Relaxed point defects in In7GaO12 (R-3)

Each is one defect in a periodic cell, named by the atoms that it adds and removes. Nearby atoms may have rearranged, and its site needn't be the most stable one. Unless it was free, the lattice is the bulk crystal's, which may come from another functional.

One O vacancy (Ga4In28O47, charge +2), loosely relaxed in r2SCAN:
79
Lattice="0 0 -10.5765 -9.1025 5.2553 -3.5255 9.1025 5.2553 -3.5255" pbc="T T T"
O 0.619 9.028 -16.334
In -4.492 7.908 -15.88
In -1.374 8.726 -15.451
O 2.695 8.057 -14.811
O -5.32 4.331 -13.409
O 3.754 4.339 -13.378
O -1.113 8.989 -13.382
O -1.568 5.541 -12.909
O 7.578 5.485 -12.942
O 0.52 3.712 -12.775
In -3.747 5.863 -12.762
O 0.951 6.436 -12.84
In 5.383 5.818 -12.735
In 2.336 8.17 -12.728
In -4.538 2.623 -12.33
In -0.001 10.503 -12.342
In -1.444 3.689 -11.939
In -6.848 4.937 -11.922
In 2.228 4.955 -11.915
In -0.854 7.36 -11.945
O 3.594 6.646 -11.789
O -5.544 6.657 -11.839
O -3.021 7.685 -11.818
O 2.735 2.848 -11.289
O -3.485 4.202 -11.314
O 5.69 4.19 -11.32
O 0.769 8.781 -11.31
O -1.099 3.685 -9.901
O -7.233 5.05 -9.86
O 1.852 5.076 -9.844
O -0.785 7.013 -9.836
O 0.941 1.232 -9.407
O -3.971 6.411 -9.363
O 5.129 6.452 -9.298
O 2.986 8.147 -9.309
In 2.318 2.955 -9.209
In -3.198 4.376 -9.2
In 5.905 4.403 -9.222
In 0.84 8.456 -9.236
In -0.008 5.263 -8.805
In -5.921 6.092 -8.454
In -0.847 2.063 -8.409
In 3.159 6.131 -8.415
In -2.351 7.538 -8.429
O -2.999 2.402 -8.293
O -5.143 4.06 -8.281
O 3.95 4.082 -8.291
O -0.962 9.448 -8.341
O 0.745 3.522 -7.786
O -1.882 5.418 -7.784
O 7.211 5.436 -7.771
O 1.087 6.821 -7.762
Ga 4.523 2.613 -7.064
Ga -4.545 2.63 -7.031
Ga 0.068 10.369 -6.956
O -5.584 6.358 -6.363
O -2.625 7.703 -6.356
O -0.774 1.706 -6.325
O 3.478 6.341 -6.325
O 2.978 2.821 -5.821
O -3.571 3.846 -5.78
O 5.463 3.796 -5.779
In 0.827 3.161 -5.696
In 6.722 5.463 -5.744
In -2.201 5.553 -5.689
In 1.401 6.991 -5.668
In -2.313 2.309 -4.867
In -5.373 4.725 -4.908
In 3.669 4.674 -4.882
O -7.657 5.194 -4.818
O -0.572 6.694 -4.781
O -0.961 4.006 -4.735
O 1.535 5.008 -4.748
O -3.77 6.181 -4.265
O 1.1 1.519 -4.232
O 5.314 6.145 -4.245
Ga -0.002 5.259 -3.535
O -2.482 2.344 -2.661
In 1.574 1.849 -2.232

One O vacancy (Ga4In28O47, charge +1, atomic moments summing to 0.6 μB), relaxed in r2SCAN:
79
Lattice="0 0 -10.5765 -9.1025 5.2553 -3.5255 9.1025 5.2553 -3.5255" pbc="T T T"
Ga 0.058 10.392 -17.543
O 0.612 9.037 -16.337
In -1.381 8.727 -15.454
O 2.691 8.063 -14.812
O -5.323 4.338 -13.404
O 3.761 4.341 -13.382
O -1.107 8.985 -13.383
O -1.56 5.512 -12.892
O 7.572 5.478 -12.925
O 0.954 6.452 -12.851
O 0.545 3.744 -12.8
In -3.735 5.848 -12.753
In 5.383 5.816 -12.736
In 2.334 8.177 -12.73
In -4.543 2.627 -12.334
In -0.002 10.507 -12.337
In -1.421 3.611 -11.947
In -6.851 4.942 -11.922
In 2.224 4.951 -11.926
In -0.85 7.349 -11.948
O 3.59 6.648 -11.797
O -5.533 6.659 -11.83
O -3.015 7.681 -11.82
O 2.719 2.838 -11.288
O -3.474 4.193 -11.31
O 5.679 4.182 -11.313
O 0.769 8.782 -11.307
O -1.1 3.696 -9.891
O -7.232 5.056 -9.857
O 1.858 5.076 -9.849
O -0.784 7 -9.844
O 0.947 1.23 -9.391
O -3.969 6.423 -9.351
O 5.129 6.448 -9.313
O 2.991 8.133 -9.317
In 2.323 2.952 -9.21
In -3.192 4.383 -9.204
In 5.912 4.403 -9.217
In 0.841 8.443 -9.233
In -0.007 5.259 -8.809
In -0.846 2.067 -8.418
In -5.925 6.103 -8.442
In 3.163 6.127 -8.418
In -2.345 7.552 -8.428
O -3.002 2.404 -8.295
O -5.142 4.067 -8.284
O 3.955 4.082 -8.292
O -0.954 9.397 -8.32
O 0.754 3.524 -7.782
O -1.882 5.427 -7.781
O 7.213 5.438 -7.772
O 1.089 6.809 -7.762
Ga 4.537 2.624 -7.058
Ga -4.548 2.63 -7.039
O -0.775 1.708 -6.333
O 3.468 6.348 -6.33
O -5.621 6.361 -6.349
O -2.644 7.7 -6.35
O 2.99 2.833 -5.819
O 5.488 3.828 -5.791
O -3.579 3.852 -5.792
In 0.834 3.165 -5.693
In 6.791 5.505 -5.711
In -2.209 5.556 -5.687
In 1.397 6.999 -5.671
In -4.515 7.9 -5.299
In -2.318 2.311 -4.882
In -5.378 4.72 -4.905
In 3.685 4.687 -4.887
O 1.54 5.018 -4.756
O -7.629 5.138 -4.796
O -0.577 6.696 -4.78
O -0.96 4.012 -4.749
O -3.772 6.177 -4.259
O 1.101 1.524 -4.238
O 5.313 6.156 -4.242
Ga -0.002 5.26 -3.536
O -2.55 2.374 -2.717
In 1.49 1.812 -2.194

One Ga vacancy (Ga3In28O48, charge -3), relaxed in r2SCAN:
79
Lattice="0 0 -10.5765 -9.1025 5.2553 -3.5255 9.1025 5.2553 -3.5255" pbc="T T T"
O 0.65 8.924 -16.26
In -1.322 8.811 -15.585
O 2.757 8.033 -14.766
O -5.316 4.341 -13.392
O 3.777 4.36 -13.392
O -1.095 8.984 -13.411
O 0.623 3.846 -12.873
O -1.551 5.48 -12.863
O 0.966 6.507 -12.872
O 7.405 5.486 -12.734
In -3.716 5.799 -12.727
In 5.367 5.807 -12.697
In 2.326 8.219 -12.728
In -6.968 4.958 -12.058
In -1.389 3.511 -11.982
In 2.222 4.935 -11.953
In -0.821 7.352 -11.951
O -5.459 6.638 -11.805
O 3.581 6.65 -11.815
O -2.983 7.673 -11.809
O 2.685 2.821 -11.287
O -3.437 4.164 -11.287
O 0.775 8.797 -11.27
O 5.581 4.107 -11.241
Ga -4.55 7.882 -10.577
O -1.101 3.735 -9.867
O -7.232 5.068 -9.885
O 1.888 5.058 -9.867
O -0.767 6.885 -9.913
O -3.97 6.426 -9.337
O 5.154 6.422 -9.345
O 3.021 8.047 -9.348
O 1.05 1.355 -9.207
In 2.348 2.959 -9.171
In -3.163 4.392 -9.2
In 5.958 4.388 -9.203
In 0.811 8.514 -9.096
In 0.001 5.255 -8.814
In -0.809 1.997 -8.532
In -2.346 7.551 -8.457
In -5.956 6.122 -8.426
In 3.165 6.118 -8.428
O -1.048 9.154 -8.42
O -3.019 2.462 -8.28
O -5.152 4.088 -8.284
O 3.972 4.083 -8.291
O -1.886 5.451 -7.762
O 1.103 6.774 -7.762
O 0.768 3.625 -7.715
O 7.234 5.441 -7.744
Ga -4.55 2.627 -7.051
O -0.773 1.713 -6.358
O -5.579 6.403 -6.387
O 3.439 6.345 -6.342
O -2.683 7.689 -6.342
O 2.986 2.837 -5.82
O -3.579 3.859 -5.813
O 5.461 3.871 -5.824
In 0.822 3.158 -5.677
In -2.22 5.575 -5.676
In 6.97 5.551 -5.57
In 1.391 6.998 -5.647
In 0.001 0 -5.289
In -4.55 7.882 -5.288
In -2.324 2.291 -4.9
In -5.365 4.703 -4.931
In 3.718 4.711 -4.902
O -7.403 5.023 -4.895
O -0.964 4.003 -4.756
O 1.553 5.03 -4.765
O -0.621 6.664 -4.755
O 1.097 1.526 -4.218
O -3.775 6.149 -4.236
O 5.318 6.168 -4.236
Ga 0.001 5.255 -3.526
O -2.756 2.477 -2.862
In 1.324 1.699 -2.045
In -4.55 2.627 -1.763
O -0.648 1.585 -1.369

One Ga vacancy (Ga3In28O48, charge -2, atomic moments summing to 0.9 μB), relaxed in r2SCAN:
79
Lattice="0 0 -10.5765 -9.1025 5.2553 -3.5255 9.1025 5.2553 -3.5255" pbc="T T T"
O 0.645 8.94 -16.285
In -1.333 8.8 -15.568
O 2.729 8.045 -14.784
O -5.313 4.341 -13.391
O 3.777 4.356 -13.391
O -1.094 8.985 -13.41
O 0.611 3.834 -12.868
O -1.55 5.483 -12.863
O 0.963 6.501 -12.87
O 7.417 5.481 -12.749
In -3.715 5.803 -12.728
In 5.363 5.809 -12.705
In 2.323 8.216 -12.729
In -1.39 3.518 -11.972
In 2.22 4.938 -11.953
In -6.952 4.957 -12.044
In -0.824 7.353 -11.95
O -5.475 6.642 -11.81
O 3.578 6.653 -11.816
O -2.99 7.672 -11.811
O 2.686 2.823 -11.289
O 5.601 4.118 -11.254
O -3.442 4.163 -11.288
O 0.775 8.797 -11.27
O -1.102 3.739 -9.866
O -7.233 5.068 -9.887
O 1.884 5.061 -9.866
O -0.768 6.915 -9.895
O -3.972 6.426 -9.338
O 5.153 6.425 -9.342
O 3.019 8.058 -9.342
O 1.037 1.343 -9.23
In 2.353 2.963 -9.182
In -3.168 4.391 -9.2
In 5.957 4.391 -9.202
In 0.824 8.502 -9.111
In -9.101 5.255 -8.814
In 0.001 5.255 -8.814
In -0.822 2.008 -8.517
In -5.955 6.118 -8.426
In 3.17 6.118 -8.428
In -2.351 7.547 -8.446
O -1.035 9.167 -8.397
O -3.017 2.452 -8.286
O -5.151 4.085 -8.286
O 3.974 4.083 -8.29
O -1.883 5.449 -7.763
O 1.103 6.771 -7.763
O 0.77 3.596 -7.733
O 7.236 5.441 -7.741
Ga -4.55 2.627 -7.051
Ga 4.552 2.627 -7.051
O -0.773 1.712 -6.358
O -5.598 6.392 -6.374
O 3.443 6.347 -6.34
O -2.684 7.686 -6.339
O 2.992 2.838 -5.818
O -3.577 3.857 -5.813
O 5.477 3.867 -5.818
In 0.826 3.156 -5.678
In -2.218 5.572 -5.676
In 1.391 6.991 -5.657
In 6.953 5.553 -5.584
In -2.321 2.294 -4.899
In -5.361 4.7 -4.924
In 3.717 4.707 -4.901
O -7.415 5.029 -4.881
O -0.961 4.009 -4.759
O 1.552 5.026 -4.765
O -0.609 6.676 -4.76
O 1.096 1.525 -4.218
O -3.775 6.153 -4.238
O 5.314 6.169 -4.237
Ga 0.001 5.255 -3.526
O -2.728 2.464 -2.844
In 1.336 1.71 -2.061
In -4.551 2.627 -1.763
In 4.552 2.627 -1.763
O -0.643 1.57 -1.345

One In vacancy (Ga4In27O48, charge -3), loosely relaxed in r2SCAN:
79
Lattice="0 0 -10.5765 -9.1025 5.2553 -3.5255 9.1025 5.2553 -3.5255" pbc="T T T"
O 0.597 9.037 -16.399
In -1.383 8.757 -15.495
O 2.668 8.054 -14.83
O -5.33 4.331 -13.397
O 3.808 4.361 -13.383
O -1.106 8.961 -13.391
O 7.461 5.266 -13.027
O 0.596 3.815 -12.878
O -1.561 5.48 -12.882
O 0.945 6.498 -12.873
In -3.721 5.796 -12.706
In 5.499 5.884 -12.705
In 2.332 8.203 -12.74
In 4.552 2.65 -12.32
In -1.383 3.495 -11.952
In -6.906 4.947 -11.965
In 2.231 4.949 -11.972
In -0.84 7.33 -11.936
O -5.495 6.636 -11.791
O 3.559 6.649 -11.844
O -2.991 7.656 -11.802
O 2.675 2.829 -11.298
O -3.506 4.138 -11.301
O 5.631 4.163 -11.265
O 0.769 8.806 -11.306
Ga -4.557 7.871 -10.569
Ga 4.53 7.875 -10.572
Ga -0.043 0.091 -10.505
O -1.125 3.934 -9.98
O -7.22 5.052 -9.869
O 1.867 5.086 -9.918
O -0.755 6.982 -9.858
O 1.083 1.177 -9.41
O -3.929 6.405 -9.336
O 5.097 6.425 -9.291
O 2.988 8.082 -9.333
In 2.243 2.907 -9.186
In -3.095 4.307 -9.179
In 5.926 4.394 -9.197
In 0.827 8.444 -9.205
In -0.007 5.195 -8.796
In 3.111 6.045 -8.424
In -5.91 6.106 -8.418
In -2.314 7.559 -8.418
O 3.981 4.038 -8.326
O -5.17 4.097 -8.279
O -0.957 9.274 -8.331
O -3.094 2.429 -8.227
O 1.082 6.815 -7.782
O 7.215 5.393 -7.743
O -1.86 5.463 -7.733
O 1.149 3.877 -7.647
O 3.437 6.334 -6.347
O -5.626 6.362 -6.321
O -2.71 7.649 -6.33
O -0.746 1.745 -6.224
O 3.028 2.818 -5.77
O -3.621 3.872 -5.769
O 5.503 3.852 -5.798
In 0.8 3.149 -5.75
In -2.243 5.558 -5.665
In 6.882 5.558 -5.66
In 1.362 7.007 -5.701
In -0.009 0.025 -5.32
In 4.541 7.872 -5.316
In -2.317 2.303 -4.943
In -5.417 4.704 -4.894
In 3.697 4.697 -4.885
O -0.973 4.053 -4.751
O -7.564 5.042 -4.792
O 1.546 5.038 -4.753
O -0.598 6.71 -4.773
O 5.299 6.176 -4.262
O 1.147 1.513 -4.22
O -3.795 6.18 -4.21
Ga -0.003 5.256 -3.537
O -2.679 2.436 -2.836
In 1.382 1.766 -2.145
O -0.591 1.461 -1.278

One In vacancy (Ga4In27O48, charge -2, atomic moments summing to 0.9 μB), loosely relaxed in r2SCAN:
79
Lattice="0 0 -10.5765 -9.1025 5.2553 -3.5255 9.1025 5.2553 -3.5255" pbc="T T T"
O 0.594 9.046 -16.392
In -1.376 8.748 -15.486
O 2.669 8.055 -14.824
O -5.332 4.332 -13.393
O 3.796 4.35 -13.38
O -1.102 8.965 -13.388
O 7.483 5.311 -12.996
O 0.595 3.811 -12.878
O -1.556 5.479 -12.879
O 0.955 6.496 -12.865
In -3.719 5.795 -12.712
In 5.46 5.826 -12.725
In 2.335 8.196 -12.736
In 4.545 2.634 -12.319
In -6.9 4.941 -11.956
In 2.223 4.941 -11.968
In -1.38 3.495 -11.945
In -0.839 7.327 -11.934
O -5.507 6.64 -11.806
O 3.589 6.648 -11.837
O -2.994 7.655 -11.81
O 2.667 2.812 -11.293
O -3.499 4.139 -11.302
O 5.64 4.153 -11.273
O 0.776 8.808 -11.301
Ga -4.559 7.876 -10.579
Ga -0.025 0.08 -10.528
Ga 4.525 7.869 -10.544
O -1.122 3.916 -9.963
O -7.208 5.047 -9.857
O 1.87 5.094 -9.919
O -0.762 6.991 -9.853
O 1.041 1.187 -9.371
O -3.938 6.412 -9.343
O 5.104 6.428 -9.295
O 2.984 8.088 -9.328
In 2.246 2.92 -9.185
In -3.085 4.346 -9.199
In 5.928 4.393 -9.198
In 0.821 8.445 -9.2
In -0.007 5.206 -8.795
In -5.905 6.105 -8.427
In 3.112 6.051 -8.416
In -2.324 7.567 -8.418
O -3.091 2.406 -8.256
O 3.982 4.044 -8.33
O -5.121 4.073 -8.294
O -0.966 9.284 -8.303
O 7.224 5.408 -7.754
O 1.082 6.819 -7.78
O 1.141 3.877 -7.653
O -1.868 5.469 -7.736
O -0.765 1.751 -6.25
O 3.438 6.337 -6.343
O -5.643 6.351 -6.333
O -2.707 7.668 -6.328
O 3.027 2.817 -5.778
In 0.805 3.165 -5.755
O -3.615 3.867 -5.783
O 5.504 3.855 -5.806
In -2.236 5.561 -5.666
In 6.88 5.562 -5.669
In 1.366 7.007 -5.698
In -0.006 0.019 -5.325
In 4.54 7.871 -5.309
In -2.322 2.31 -4.919
In -5.414 4.702 -4.889
In 3.693 4.694 -4.894
O -0.972 4.046 -4.755
O -7.567 5.048 -4.776
O 1.547 5.038 -4.751
O -0.595 6.707 -4.771
O 5.299 6.164 -4.256
O 1.129 1.521 -4.245
O -3.795 6.168 -4.222
Ga -0.001 5.254 -3.534
O -2.681 2.435 -2.823
In 1.374 1.768 -2.161
O -0.589 1.458 -1.279

One interstitial O atom (Ga4In28O49, charge -2), loosely relaxed in r2SCAN:
81
Lattice="0 0 -10.5765 -9.1025 5.2553 -3.5255 9.1025 5.2553 -3.5255" pbc="T T T"
In -1.235 8.917 -15.429
O 2.579 8.076 -14.827
Ga 0.002 5.311 -14.065
O -5.391 4.396 -13.359
O 3.803 4.359 -13.407
O -1.261 8.796 -13.255
O 7.472 5.471 -13.19
O 0.599 3.827 -12.843
O -1.57 5.453 -12.809
In 5.405 5.83 -12.784
O 0.974 6.484 -12.818
In -3.765 5.798 -12.676
In 2.358 8.211 -12.698
In -4.635 2.68 -12.326
In 4.636 2.676 -12.326
In 2.247 4.949 -11.961
In -1.39 3.469 -11.933
In -7.104 4.987 -11.903
In -0.866 7.297 -11.887
O -5.591 6.644 -11.778
O 3.605 6.651 -11.818
O -3.076 7.614 -11.726
O 2.75 2.86 -11.339
O 5.703 4.243 -11.302
O 0.753 8.791 -11.317
O -3.473 4.146 -11.246
O 1.871 5.039 -9.882
O -1.11 3.646 -9.834
O -0.768 6.89 -9.84
O 1.001 1.305 -9.664
O -6.987 5.023 -9.73
In 2.345 2.916 -9.258
O -3.937 6.427 -9.284
O 5.127 6.429 -9.292
O 3.012 8.081 -9.317
In -3.138 4.354 -9.151
In 5.93 4.367 -9.172
In 0.854 8.395 -9.245
In -0.002 5.159 -8.801
O -0.959 9.266 -8.456
In -0.766 1.868 -8.378
In -5.885 6.115 -8.363
In 3.16 6.092 -8.437
In -2.31 7.575 -8.406
O -2.957 2.349 -8.253
O 3.956 4.066 -8.294
O -5.053 4.042 -8.202
O 0.82 3.452 -7.776
O 7.235 5.465 -7.791
O 1.1 6.701 -7.813
O -1.852 5.433 -7.72
O -0.002 0.002 -7.603
Ga -4.505 2.602 -7.014
Ga 4.504 2.605 -7.013
O 3.427 6.372 -6.357
O -5.582 6.404 -6.316
O -2.603 7.73 -6.308
O -0.856 1.95 -6.204
O 0.629 8.994 -6.136
O 3.002 2.859 -5.767
O -3.595 3.891 -5.758
O 5.49 3.865 -5.792
In 6.843 5.575 -5.718
In 1.352 7.024 -5.732
In 0.815 3.193 -5.647
In -2.2 5.62 -5.625
In 0 0.001 -5.476
In -5.404 4.727 -4.881
In 3.694 4.73 -4.911
O -7.545 5.048 -4.931
In -2.352 2.36 -4.836
O 1.542 5.055 -4.768
O -0.972 4.116 -4.675
O -0.554 6.778 -4.728
O 1.114 1.514 -4.266
O 5.251 6.21 -4.288
O -3.777 6.192 -4.194
O -2.753 2.476 -2.79
In 1.406 1.799 -2.193
O -0.598 1.454 -1.406
Ga 0 0.001 -0.163

One interstitial O atom (Ga4In28O49, charge -1, atomic moments summing to 0.9 μB), loosely relaxed in r2SCAN:
81
Lattice="0 0 -10.5765 -9.1025 5.2553 -3.5255 9.1025 5.2553 -3.5255" pbc="T T T"
In -1.29 8.845 -15.448
O 2.6 8.086 -14.823
Ga 0.001 5.29 -14.078
O -5.369 4.381 -13.37
O 3.795 4.356 -13.394
O -1.203 8.864 -13.277
O 7.501 5.476 -13.11
O 0.595 3.821 -12.849
O -1.564 5.459 -12.83
In 5.394 5.825 -12.765
O 0.967 6.484 -12.831
In -3.748 5.8 -12.695
In 2.346 8.198 -12.704
In -4.61 2.665 -12.327
In 4.612 2.662 -12.328
In 2.235 4.947 -11.953
In -1.388 3.475 -11.941
In -7.015 4.972 -11.928
In -0.861 7.301 -11.901
O -5.569 6.647 -11.786
O 3.599 6.65 -11.813
O -3.055 7.633 -11.762
O 2.731 2.849 -11.321
O -3.467 4.151 -11.261
O 5.701 4.219 -11.298
O 0.759 8.785 -11.306
O 1.873 5.048 -9.87
O -1.108 3.673 -9.844
O -7.08 5.039 -9.755
O -0.768 6.912 -9.846
O 0.993 1.285 -9.593
O -3.946 6.429 -9.301
O 5.13 6.433 -9.304
O 3.01 8.087 -9.322
In 2.346 2.929 -9.241
In -3.148 4.368 -9.169
In 5.925 4.38 -9.178
In 0.851 8.401 -9.233
In 9.099 5.256 -8.897
In -0.002 5.188 -8.802
In -0.795 1.955 -8.398
In -5.895 6.116 -8.377
In 3.165 6.104 -8.428
In -2.315 7.574 -8.413
O -0.961 9.27 -8.418
O -2.97 2.367 -8.261
O 3.957 4.071 -8.289
O -5.084 4.051 -8.24
O 0.803 3.467 -7.772
O 7.226 5.462 -7.78
O 1.1 6.725 -7.796
O 0.002 0.003 -7.677
O -1.86 5.436 -7.735
Ga -4.522 2.613 -7.023
Ga 4.521 2.614 -7.023
O -5.601 6.393 -6.323
O 3.435 6.366 -6.343
O -2.626 7.718 -6.318
O -0.825 1.866 -6.226
O 0.613 9.012 -6.065
O 3.004 2.853 -5.777
O -3.594 3.884 -5.778
O 5.497 3.863 -5.796
In 0.83 3.19 -5.653
In 6.849 5.575 -5.707
In 1.364 7.017 -5.716
In -2.206 5.604 -5.643
In -2.351 2.352 -4.851
In -5.4 4.723 -4.889
In 3.703 4.72 -4.901
O -7.546 5.046 -4.894
O 1.547 5.05 -4.765
O -0.966 4.085 -4.713
O -0.562 6.757 -4.737
O 1.114 1.521 -4.254
O 5.275 6.198 -4.268
O -3.776 6.184 -4.21
O -2.736 2.465 -2.796
In 1.402 1.795 -2.181
O -0.596 1.454 -1.368
Ga 0.001 0.002 -0.142

One interstitial Ga atom (Ga5In28O48, charge +3), loosely relaxed in r2SCAN:
81
Lattice="0 0 -10.5765 -9.1025 5.2553 -3.5255 9.1025 5.2553 -3.5255" pbc="T T T"
O 0.538 9.135 -16.11
In -1.583 8.486 -15.553
O 2.752 8.098 -14.839
O -0.973 9.173 -13.535
O 3.741 4.339 -13.358
O 0.584 3.802 -12.87
O -1.515 5.483 -12.92
O 0.95 6.508 -12.923
In -3.626 5.829 -12.822
In 2.319 8.172 -12.773
In 5.36 5.787 -12.679
O 7.64 5.479 -12.586
In -1.374 3.513 -11.987
In -6.558 4.898 -12.029
In -0.801 7.312 -11.952
In 2.187 4.959 -11.927
O -5.429 6.67 -11.902
O -2.915 7.718 -11.902
O 3.572 6.663 -11.819
O -3.461 4.184 -11.363
O 5.637 4.082 -11.314
O 0.809 8.755 -11.261
O 2.622 2.804 -11.229
Ga 4.505 7.908 -10.617
Ga -0.002 0.003 -10.496
O -7.456 5.085 -10.01
O -1.105 3.881 -9.947
O 1.885 5.103 -9.832
O -0.764 7.061 -9.848
O 5.159 6.436 -9.395
O -3.989 6.459 -9.394
In -3.234 4.457 -9.295
O 2.999 8.107 -9.343
In 2.33 2.977 -9.154
In 5.917 4.419 -9.247
O 0.922 1.158 -9.059
In 0.855 8.447 -9.133
In 0.017 5.355 -8.823
In -0.963 2.387 -8.501
In -2.354 7.567 -8.462
O -3.063 2.476 -8.376
O -5.225 4.128 -8.375
In 3.198 6.138 -8.401
In -5.93 6.163 -8.427
O 3.983 4.087 -8.295
O -0.965 9.28 -8.164
O 0.715 3.591 -7.788
O -1.891 5.423 -7.838
O 7.175 5.436 -7.737
O 1.116 6.841 -7.704
Ga 0 0.002 -7.604
Ga 4.595 2.655 -7.093
O -0.676 1.513 -6.485
O -2.806 7.615 -6.422
O -5.731 6.321 -6.323
O 3.476 6.327 -6.307
O 2.993 2.826 -5.87
O -3.598 3.829 -5.869
O 5.519 3.863 -5.82
In -2.242 5.483 -5.771
In 0.868 3.179 -5.721
In 6.886 5.55 -5.61
In 1.412 7.007 -5.628
In 4.627 7.82 -5.298
In 0 0.003 -4.891
In -2.372 2.296 -4.901
O -0.962 3.922 -4.851
In -5.374 4.692 -4.935
In 3.716 4.673 -4.875
O -0.612 6.622 -4.853
O 1.547 5.021 -4.769
O -7.552 5.039 -4.636
O -3.749 6.164 -4.312
O 1.119 1.582 -4.21
O 5.365 6.126 -4.179
Ga 0.001 5.205 -3.568
O -5.189 4.274 -2.895
O -2.609 2.39 -2.797
In 1.362 1.776 -2.082
In 4.458 2.596 -1.773
O -0.586 1.453 -1.114

One interstitial Ga atom (Ga5In28O48, charge +1), loosely relaxed in r2SCAN:
81
Lattice="0 0 -10.5765 -9.1025 5.2553 -3.5255 9.1025 5.2553 -3.5255" pbc="T T T"
O 0.596 9.102 -16.423
In -1.475 8.96 -15.847
O 2.708 8.101 -14.809
Ga -0.636 7.269 -13.801
O -1.048 9.056 -13.703
O -5.331 4.352 -13.374
O 3.733 4.375 -13.388
O 0.971 6.517 -13.097
O -1.479 5.605 -13.013
O 7.513 5.647 -13.019
O 0.616 3.792 -12.754
In 5.314 5.899 -12.763
In -3.751 5.806 -12.734
In 2.353 8.228 -12.707
In 4.519 2.658 -12.313
In 0.001 10.461 -12.311
In -1.373 3.444 -11.906
In -6.901 4.959 -11.926
In 2.245 4.958 -11.884
O -5.516 6.648 -11.798
O 3.53 6.681 -11.789
O -3.005 7.686 -11.834
O 5.642 4.237 -11.366
In -0.988 7.219 -11.388
O 2.68 2.826 -11.278
O -3.372 4.19 -11.328
O 0.674 8.682 -11.249
Ga 0.055 0.102 -10.616
O -1.088 3.762 -9.834
O -7.234 5.049 -9.82
O 1.834 5.078 -9.828
O -0.758 6.97 -9.468
O -3.937 6.428 -9.364
O 0.96 1.254 -9.328
In 5.902 4.401 -9.273
O 5.132 6.427 -9.35
O 3.002 8.109 -9.315
In 2.337 2.934 -9.207
In -3.161 4.396 -9.198
In 0.875 8.453 -9.082
In 0.018 5.203 -8.629
In -0.864 2.091 -8.407
In -5.899 6.11 -8.407
In 3.191 6.11 -8.419
O -3.031 2.429 -8.272
O -5.127 4.089 -8.268
O 3.968 4.066 -8.309
In -2.427 7.585 -8.339
O -0.976 9.304 -8.206
O 0.8 3.475 -7.756
O 7.22 5.356 -7.807
O -1.914 5.381 -7.691
O 1.171 6.764 -7.71
Ga -4.556 2.647 -7.021
Ga 4.535 2.639 -7.049
O -0.774 1.658 -6.337
O -5.622 6.359 -6.326
O 3.501 6.352 -6.333
O -2.758 7.676 -6.323
O 3.032 2.82 -5.788
O 5.517 3.858 -5.814
In 0.882 3.062 -5.731
O -3.597 3.826 -5.745
In -2.272 5.509 -5.652
In 6.898 5.55 -5.688
In 1.478 7.058 -5.682
O -0.592 6.76 -4.95
In -2.325 2.26 -4.904
In -5.379 4.708 -4.877
In 3.728 4.708 -4.902
O 1.556 4.993 -4.858
O -0.93 3.968 -4.803
O -7.521 5.064 -4.761
O 5.321 6.182 -4.264
O 1.102 1.505 -4.233
O -3.765 6.195 -4.223
Ga 0.167 4.897 -3.586
O -2.635 2.424 -2.821
In 1.433 1.755 -2.172
In -4.518 2.645 -1.785
O -0.542 1.46 -1.316

One interstitial Ga atom (Ga5In28O48, charge +2, atomic moments summing to 0.7 μB), loosely relaxed in r2SCAN:
81
Lattice="0 0 -10.5765 -9.1025 5.2553 -3.5255 9.1025 5.2553 -3.5255" pbc="T T T"
O 0.589 9.102 -16.403
In -1.482 8.961 -15.848
O 2.708 8.099 -14.808
Ga -0.639 7.23 -13.867
O -1.057 8.982 -13.657
O -5.329 4.355 -13.37
O 3.733 4.377 -13.38
O 0.929 6.55 -13.058
O 7.514 5.647 -13.017
O -1.475 5.682 -12.996
In 5.314 5.901 -12.765
O 0.606 3.802 -12.718
In -3.755 5.813 -12.735
In 2.349 8.233 -12.711
In 4.525 2.654 -12.315
In -0.002 10.472 -12.31
In -1.376 3.418 -11.891
In -6.9 4.96 -11.923
In 2.261 4.952 -11.87
O -5.51 6.65 -11.793
O 3.522 6.683 -11.797
O -2.99 7.695 -11.834
O 5.658 4.237 -11.364
In -0.984 7.277 -11.423
O 2.688 2.822 -11.273
O -3.353 4.198 -11.343
O 0.652 8.684 -11.252
Ga 0.057 0.096 -10.612
O -1.089 3.758 -9.833
O -7.245 5.048 -9.816
O 1.838 5.074 -9.826
O -0.755 6.958 -9.511
O -3.939 6.428 -9.369
O 5.128 6.429 -9.352
O 0.96 1.253 -9.323
In 5.889 4.407 -9.272
O 2.999 8.111 -9.323
In 2.334 2.931 -9.202
In -3.164 4.398 -9.205
In 0.875 8.45 -9.081
In 0.018 5.204 -8.64
In -0.865 2.093 -8.406
In -5.898 6.115 -8.404
In 3.189 6.112 -8.42
O -3.035 2.431 -8.277
O -5.131 4.091 -8.275
O 3.969 4.062 -8.308
In -2.417 7.577 -8.348
O -0.97 9.292 -8.206
O 0.793 3.477 -7.751
O 7.218 5.347 -7.811
O -1.912 5.391 -7.706
O 1.167 6.764 -7.718
Ga -4.559 2.65 -7.026
Ga 4.536 2.641 -7.043
O -0.779 1.658 -6.335
O -5.623 6.353 -6.321
O 3.497 6.351 -6.334
O -2.763 7.68 -6.333
O 3.03 2.826 -5.785
O 5.522 3.855 -5.815
In 0.883 3.068 -5.728
O -3.595 3.824 -5.749
In -2.276 5.503 -5.669
In 6.901 5.542 -5.688
In 1.485 7.061 -5.692
O -0.592 6.75 -5.009
In -2.328 2.259 -4.903
In -5.378 4.705 -4.874
In 3.734 4.708 -4.897
O -0.931 3.97 -4.779
O 1.562 5.001 -4.832
O -7.52 5.057 -4.753
O 5.323 6.183 -4.267
O 1.102 1.512 -4.227
O -3.749 6.194 -4.222
Ga 0.182 4.875 -3.568
O -2.629 2.421 -2.82
In 1.438 1.75 -2.163
In -4.517 2.645 -1.788
O -0.538 1.447 -1.318
